Relaxed point defects in Sr2DyCu3O6 (P4/mmm)

Each is one defect in a periodic cell, named by the atoms that it adds and removes. Nearby atoms may have rearranged, and its site needn't be the most stable one. Unless it was free, the lattice is the bulk crystal's, which may come from another functional.

One interstitial O atom (Cu6Dy2O13Sr4), relaxed in r2SCAN with the lattice free:
25
Lattice="-3.7614 3.8347 0 -7.5229 0 0 18.8073 0 11.378" pbc="T T T"
Cu -3.814 0.03 0.001
O -3.82 1.913 0.001
Cu -3.814 3.796 0.001
O -0.051 0.189 1.786
O -7.574 3.638 1.786
Sr -5.64 1.913 2.208
Sr -1.978 1.913 2.207
Cu -0.057 0.008 4.058
Cu -0.057 3.819 4.058
O 3.757 1.913 4.171
O 1.824 0.051 4.25
O -0.108 1.913 4.293
O 1.824 3.776 4.25
Dy 1.813 1.913 5.688
Dy 5.575 1.913 5.692
O 5.586 0.051 7.13
O 3.653 1.913 7.087
O 5.586 3.776 7.13
O 7.518 1.913 7.209
Cu 11.228 0.008 7.322
Cu 3.705 3.819 7.322
Sr 9.306 1.913 9.173
Sr 13.168 1.913 9.172
O 11.233 0.189 9.594
O 11.233 3.638 9.594
